Relaxed structures: Pm-3m LuMg(110) on C2/c Pd5B2(100)

4 cells of LuMg(110) on 3 of Pd5B2(100), with [1-10] along [001]; the film is strained by +4.4% and +0.3% in the plane and −0.3% along its normal. The learned potential PET-MAD placed the film on the substrate, for up to three pairs of terminations. DFT then relaxed up to 6 Å on each side of the interface, with the rest of the substrate held and the rest of the film rigid, and the same atoms of each slab alone.

The interface (24 B, 20 Lu, 20 Mg and 60 Pd atoms), relaxed in r2SCAN+rVV10:
124
Lattice="0 5.4769 0 -14.8881 0 0 0 0 38.4" pbc="T T F"
Pd -11.864 1.745 7.412
Pd -6.902 1.745 7.412
Pd -1.939 1.745 7.412
Pd -12.953 4.484 7.41
Pd -7.99 4.484 7.41
Pd -3.028 4.484 7.41
B -13.686 0.889 7.872
B -8.723 0.889 7.872
B -3.76 0.889 7.872
B -11.133 3.627 7.87
B -6.17 3.627 7.87
B -1.208 3.627 7.87
Pd -14.476 2.589 8.696
Pd -9.514 2.589 8.696
Pd -4.551 2.589 8.696
Pd -10.341 5.327 8.698
Pd -5.378 5.327 8.698
Pd -0.416 5.327 8.698
Pd -12.816 0.629 9.856
Pd -7.854 0.629 9.856
Pd -2.891 0.629 9.856
Pd -12.002 3.368 9.856
Pd -7.039 3.368 9.856
Pd -2.077 3.368 9.856
B -13.416 2.201 11.141
B -8.454 2.201 11.141
B -3.491 2.201 11.141
B -11.402 4.939 11.139
B -6.439 4.939 11.139
B -1.476 4.939 11.139
Pd -10.396 1.368 11.25
Pd -5.433 1.368 11.25
Pd -0.471 1.368 11.25
Pd -14.42 4.106 11.25
Pd -9.458 4.106 11.25
Pd -4.495 4.106 11.25
Pd -12.754 0.573 12.521
Pd -7.791 0.573 12.521
Pd -2.829 0.573 12.521
Pd -12.059 3.311 12.521
Pd -7.097 3.311 12.521
Pd -2.134 3.311 12.521
Pd -14.444 2.526 13.645
Pd -0.441 5.259 13.649
Pd -9.47 2.529 13.651
Pd -4.534 2.535 13.659
Pd -10.363 5.257 13.656
Pd -5.407 5.273 13.661
B -11.36 1.656 13.993
B -6.436 1.672 13.997
B -1.454 1.667 13.973
B -13.421 4.409 13.995
B -8.469 4.418 14.013
B -3.515 4.413 13.985
Pd -12.704 0.489 15.235
Pd -2.839 0.519 15.2
Pd -12.087 3.203 15.218
Pd -2.195 3.221 15.217
Pd -7.709 0.459 15.263
Pd -7.149 3.218 15.257
Pd -10.192 1.36 16.075
Pd -5.27 1.427 16.109
Pd -0.317 1.359 16.054
Pd -14.548 4.105 16.081
Pd -9.613 4.115 16.105
Pd -4.695 4.167 16.135
B -1.021 2.941 17.239
B -3.931 0.309 17.331
B -10.993 2.905 17.274
B -6.077 3.019 17.299
B -8.925 0.113 17.445
B -13.905 0.217 17.367
Pd -2.002 4.861 17.518
Pd -7.894 1.981 17.716
Pd -12.892 2.102 17.726
Pd -12.007 4.771 17.667
Pd -2.863 2.11 17.797
Pd -7.03 4.797 18.011
Pd -10.475 1.229 18.714
Pd -0.39 1.354 18.751
Pd -5.286 1.527 18.779
Pd -9.554 3.858 18.775
Pd -14.623 4.093 18.796
Pd -4.447 4.232 18.811
Lu -12.957 0.355 20.088
Mg -7.242 2.924 20.127
Lu -2.039 5.283 20.182
Mg -11.421 3.098 20.411
Lu -8.986 0.235 20.522
Mg -3.598 2.561 20.631
Lu -5.602 5.476 20.831
Mg -0.037 2.742 20.931
Mg -14.884 0.146 23.036
Lu -9.242 2.927 22.984
Mg -11.169 0.149 23.068
Mg -3.609 0.143 23.206
Lu -5.617 2.834 23.155
Mg -7.468 0.142 23.314
Lu -12.965 2.893 23.308
Lu -1.893 2.873 23.357
Lu -13.007 0.124 25.808
Lu -9.285 0.124 25.808
Lu -5.563 0.124 25.808
Lu -1.841 0.124 25.808
Mg -14.868 2.862 25.808
Mg -11.146 2.862 25.808
Mg -7.424 2.862 25.808
Mg -3.702 2.862 25.808
Mg -14.867 0.123 28.349
Mg -11.145 0.123 28.349
Mg -7.423 0.123 28.349
Mg -3.701 0.123 28.349
Lu -13.007 2.862 28.471
Lu -9.285 2.862 28.471
Lu -5.563 2.862 28.471
Lu -1.841 2.862 28.471
Lu -13.007 0.127 30.863
Lu -9.285 0.127 30.863
Lu -5.563 0.127 30.863
Lu -1.841 0.127 30.863
Mg -14.867 2.865 31.058
Mg -11.145 2.865 31.058
Mg -7.423 2.865 31.058
Mg -3.701 2.865 31.058

The strained slab of Pm-3m LuMg(110) alone (20 Lu and 20 Mg atoms), relaxed in r2SCAN+rVV10:
40
Lattice="0 5.4769 0 -14.8881 0 0 0 0 24" pbc="T T F"
Mg -11.172 2.845 6.66
Mg -7.452 2.844 6.66
Mg -3.729 2.844 6.658
Mg -0.009 2.844 6.659
Lu -13.034 0.106 6.941
Lu -9.312 0.105 6.942
Lu -5.59 0.105 6.941
Lu -1.869 0.106 6.942
Lu -13.036 2.842 9.304
Lu -9.313 2.843 9.306
Lu -5.59 2.842 9.305
Lu -1.869 2.842 9.305
Mg -11.174 0.104 9.459
Mg -7.452 0.103 9.458
Mg -3.73 0.104 9.459
Mg -0.008 0.104 9.458
Lu -13.035 0.108 12.005
Lu -9.313 0.108 12.005
Lu -5.591 0.108 12.005
Lu -1.869 0.108 12.005
Mg -11.174 2.847 12.005
Mg -7.452 2.847 12.005
Mg -3.73 2.847 12.005
Mg -0.008 2.847 12.005
Mg -11.173 0.107 14.546
Mg -7.451 0.107 14.546
Mg -3.729 0.107 14.546
Mg -0.007 0.107 14.546
Lu -13.036 2.846 14.667
Lu -9.313 2.846 14.667
Lu -5.591 2.846 14.667
Lu -1.869 2.846 14.667
Lu -13.035 0.111 17.059
Lu -9.313 0.111 17.059
Lu -5.591 0.111 17.059
Lu -1.869 0.111 17.059
Mg -11.173 2.85 17.255
Mg -7.451 2.85 17.255
Mg -3.729 2.85 17.255
Mg -0.007 2.85 17.255

The interface (24 B, 20 Lu, 20 Mg and 60 Pd atoms), relaxed in r2SCAN+rVV10:
124
Lattice="0 5.4769 0 -14.8881 0 0 0 0 38.4" pbc="T T F"
Pd -12.801 0.616 7.312
Pd -7.839 0.616 7.312
Pd -2.876 0.616 7.312
Pd -12.035 3.353 7.313
Pd -7.073 3.353 7.313
Pd -2.11 3.353 7.313
B -13.374 2.244 8.54
B -8.412 2.244 8.54
B -3.449 2.244 8.54
B -11.458 4.983 8.535
B -6.495 4.983 8.535
B -1.532 4.983 8.535
Pd -10.354 1.389 8.575
Pd -5.391 1.389 8.575
Pd -0.428 1.389 8.575
Pd -14.478 4.127 8.578
Pd -9.516 4.127 8.578
Pd -4.553 4.127 8.578
Pd -12.744 0.597 9.959
Pd -7.781 0.597 9.959
Pd -2.818 0.597 9.959
Pd -12.079 3.335 9.961
Pd -7.116 3.335 9.961
Pd -2.153 3.335 9.961
Pd -14.457 2.566 11.095
Pd -9.494 2.566 11.095
Pd -4.532 2.566 11.095
Pd -10.361 5.304 11.094
Pd -5.398 5.304 11.094
Pd -0.435 5.304 11.094
B -11.391 1.701 11.433
B -6.428 1.701 11.433
B -1.465 1.701 11.433
B -13.427 4.441 11.434
B -8.464 4.441 11.434
B -3.502 4.441 11.434
Pd -12.761 0.561 12.63
Pd -7.799 0.561 12.63
Pd -2.836 0.561 12.63
Pd -12.052 3.299 12.63
Pd -7.089 3.299 12.63
Pd -2.127 3.299 12.63
Pd -10.28 1.381 13.581
Pd -5.317 1.381 13.581
Pd -0.355 1.381 13.581
Pd -14.533 4.12 13.581
Pd -9.571 4.12 13.581
Pd -4.608 4.12 13.581
B -8.919 0.248 14.748
B -13.861 0.289 14.729
B -3.888 0.274 14.725
B -6.034 3.03 14.68
B -10.949 2.994 14.751
B -1.011 2.988 14.774
Pd -7.921 2.138 15.147
Pd -12.818 2.155 15.141
Pd -2.909 2.152 15.13
Pd -2.007 4.885 15.139
Pd -11.981 4.885 15.153
Pd -7.037 4.889 15.202
Pd -5.348 1.475 16.205
Pd -0.289 1.393 16.26
Pd -14.492 4.128 16.28
Pd -9.596 4.2 16.323
Pd -4.593 4.181 16.273
Pd -10.354 1.468 16.351
B -8.644 2.421 17.115
B -11.325 5.171 17.128
B -6.135 5.292 17.261
B -1.114 5.18 17.381
B -3.975 2.473 17.527
Pd -3.005 0.552 17.616
B -13.922 2.538 17.646
Pd -2.045 3.3 17.64
Pd -6.858 3.399 17.714
Pd -12.954 0.726 17.985
Pd -7.906 0.671 17.985
Pd -12.015 3.384 18.077
Pd -5.361 1.209 18.844
Pd -10.421 0.293 18.944
Pd -0.702 1.287 18.868
Pd -9.28 3.261 18.928
Pd -4.447 3.998 19.023
Pd -14.57 4.136 18.97
Lu -3.126 2.04 20.23
Lu -7.003 2.573 20.4
Mg -1.734 4.77 20.404
Mg -12.509 4.976 20.408
Lu -10.859 2.25 20.688
Mg -8.604 5.24 20.711
Lu -14.258 2.219 20.781
Mg -5.323 5.247 21.056
Lu -14.454 4.877 23.111
Mg -8.831 2.14 23.243
Mg -5.143 2.142 23.2
Mg -1.49 2.138 23.231
Lu -10.763 4.928 23.187
Mg -12.57 2.158 23.381
Lu -3.261 4.86 23.351
Lu -7.052 4.877 23.492
Lu -14.457 2.165 25.905
Lu -10.735 2.165 25.905
Lu -7.013 2.165 25.905
Lu -3.291 2.165 25.905
Mg -12.597 4.904 25.905
Mg -8.874 4.904 25.905
Mg -5.152 4.904 25.905
Mg -1.43 4.904 25.905
Mg -12.595 2.164 28.447
Mg -8.873 2.164 28.447
Mg -5.151 2.164 28.447
Mg -1.429 2.164 28.447
Lu -14.458 4.903 28.568
Lu -10.736 4.903 28.568
Lu -7.013 4.903 28.568
Lu -3.291 4.903 28.568
Lu -14.457 2.168 30.96
Lu -10.735 2.168 30.96
Lu -7.013 2.168 30.96
Lu -3.291 2.168 30.96
Mg -12.596 4.907 31.156
Mg -8.874 4.907 31.156
Mg -5.151 4.907 31.156
Mg -1.429 4.907 31.156

The interface (24 B, 20 Lu, 20 Mg and 60 Pd atoms), relaxed in r2SCAN+rVV10:
124
Lattice="0 5.4769 0 -14.8881 0 0 0 0 38.4" pbc="T T F"
Pd -14.527 2.635 7.325
Pd -9.565 2.635 7.325
Pd -4.602 2.635 7.325
Pd -10.291 5.372 7.324
Pd -5.329 5.372 7.324
Pd -0.366 5.372 7.324
Pd -11.996 1.833 8.455
Pd -7.033 1.833 8.455
Pd -2.071 1.833 8.455
Pd -12.818 4.571 8.455
Pd -7.856 4.571 8.455
Pd -2.893 4.571 8.455
B -13.949 0.979 8.598
B -8.987 0.979 8.598
B -4.024 0.979 8.598
B -10.864 3.718 8.599
B -5.901 3.718 8.599
B -0.939 3.718 8.599
Pd -14.567 2.498 9.978
Pd -9.604 2.498 9.978
Pd -4.641 2.498 9.978
Pd -10.243 5.237 9.976
Pd -5.28 5.237 9.976
Pd -0.318 5.237 9.976
Pd -12.733 0.609 10.892
Pd -7.77 0.609 10.892
Pd -2.808 0.609 10.892
Pd -12.079 3.349 10.892
Pd -7.116 3.349 10.892
Pd -2.153 3.349 10.892
B -13.418 2.194 12.119
B -8.455 2.194 12.119
B -3.493 2.194 12.119
B -11.398 4.932 12.125
B -6.435 4.932 12.125
B -1.472 4.932 12.125
Pd -10.384 1.353 12.374
Pd -5.422 1.353 12.374
Pd -0.459 1.353 12.374
Pd -14.429 4.092 12.374
Pd -9.466 4.092 12.374
Pd -4.504 4.092 12.374
Pd -12.754 0.573 13.594
Pd -7.791 0.573 13.594
Pd -2.829 0.573 13.594
Pd -12.059 3.311 13.594
Pd -7.097 3.311 13.594
Pd -2.134 3.311 13.594
Pd -14.435 2.531 14.849
Pd -9.466 2.521 14.875
Pd -4.5 2.517 14.876
Pd -10.4 5.253 14.869
Pd -5.425 5.255 14.894
Pd -0.462 5.279 14.864
B -11.4 1.676 14.985
B -6.431 1.68 15.006
B -1.474 1.725 15.022
B -13.427 4.43 14.972
B -8.46 4.443 14.983
B -3.481 4.415 14.999
Pd -2.856 0.544 16.241
Pd -12.822 0.515 16.279
Pd -7.854 0.55 16.286
Pd -12.049 3.231 16.266
Pd -7.038 3.283 16.255
Pd -2.086 3.309 16.292
Pd -10.341 1.308 17.409
Pd -5.369 1.352 17.428
Pd -0.408 1.399 17.408
Pd -14.515 4.076 17.37
Pd -9.504 4.08 17.373
Pd -4.506 4.083 17.458
B -3.708 0.349 18.144
B -13.771 0.28 18.249
B -11.13 3.015 18.162
B -6.16 3.107 18.159
B -8.771 0.306 18.324
B -0.955 3.03 18.638
Pd -7.947 2.215 18.733
Pd -2.934 2.183 18.736
Pd -11.92 4.823 18.725
Pd -12.899 2.08 18.829
Pd -1.919 4.943 18.769
Pd -6.913 4.96 18.802
Mg -0.577 1.18 20.31
Lu -9.688 3.682 20.314
Mg -4.442 0.668 20.455
Lu -13.888 3.955 20.456
Mg -11.501 0.98 20.766
Lu -6.081 3.358 20.807
Mg -8.001 0.794 20.919
Lu -2.457 3.586 20.944
Mg -11.703 3.648 23.127
Lu -13.631 0.934 23.244
Lu -2.4 0.865 23.239
Lu -6.05 0.821 23.345
Mg -8.044 3.605 23.274
Lu -9.854 0.889 23.421
Mg -4.289 3.593 23.429
Mg -0.502 3.632 23.369
Mg -11.714 0.872 25.92
Mg -7.992 0.872 25.92
Mg -4.27 0.872 25.92
Mg -0.548 0.872 25.92
Lu -13.575 3.61 25.92
Lu -9.853 3.61 25.92
Lu -6.131 3.61 25.92
Lu -2.409 3.61 25.92
Mg -11.713 3.609 28.462
Mg -7.991 3.609 28.462
Mg -4.269 3.609 28.462
Mg -0.547 3.609 28.462
Lu -13.575 0.871 28.583
Lu -9.853 0.871 28.583
Lu -6.131 0.871 28.583
Lu -2.409 0.871 28.583
Lu -13.575 3.612 30.975
Lu -9.853 3.612 30.975
Lu -6.13 3.612 30.975
Lu -2.408 3.612 30.975
Mg -11.713 0.875 31.171
Mg -7.991 0.875 31.171
Mg -4.269 0.875 31.171
Mg -0.547 0.875 31.171
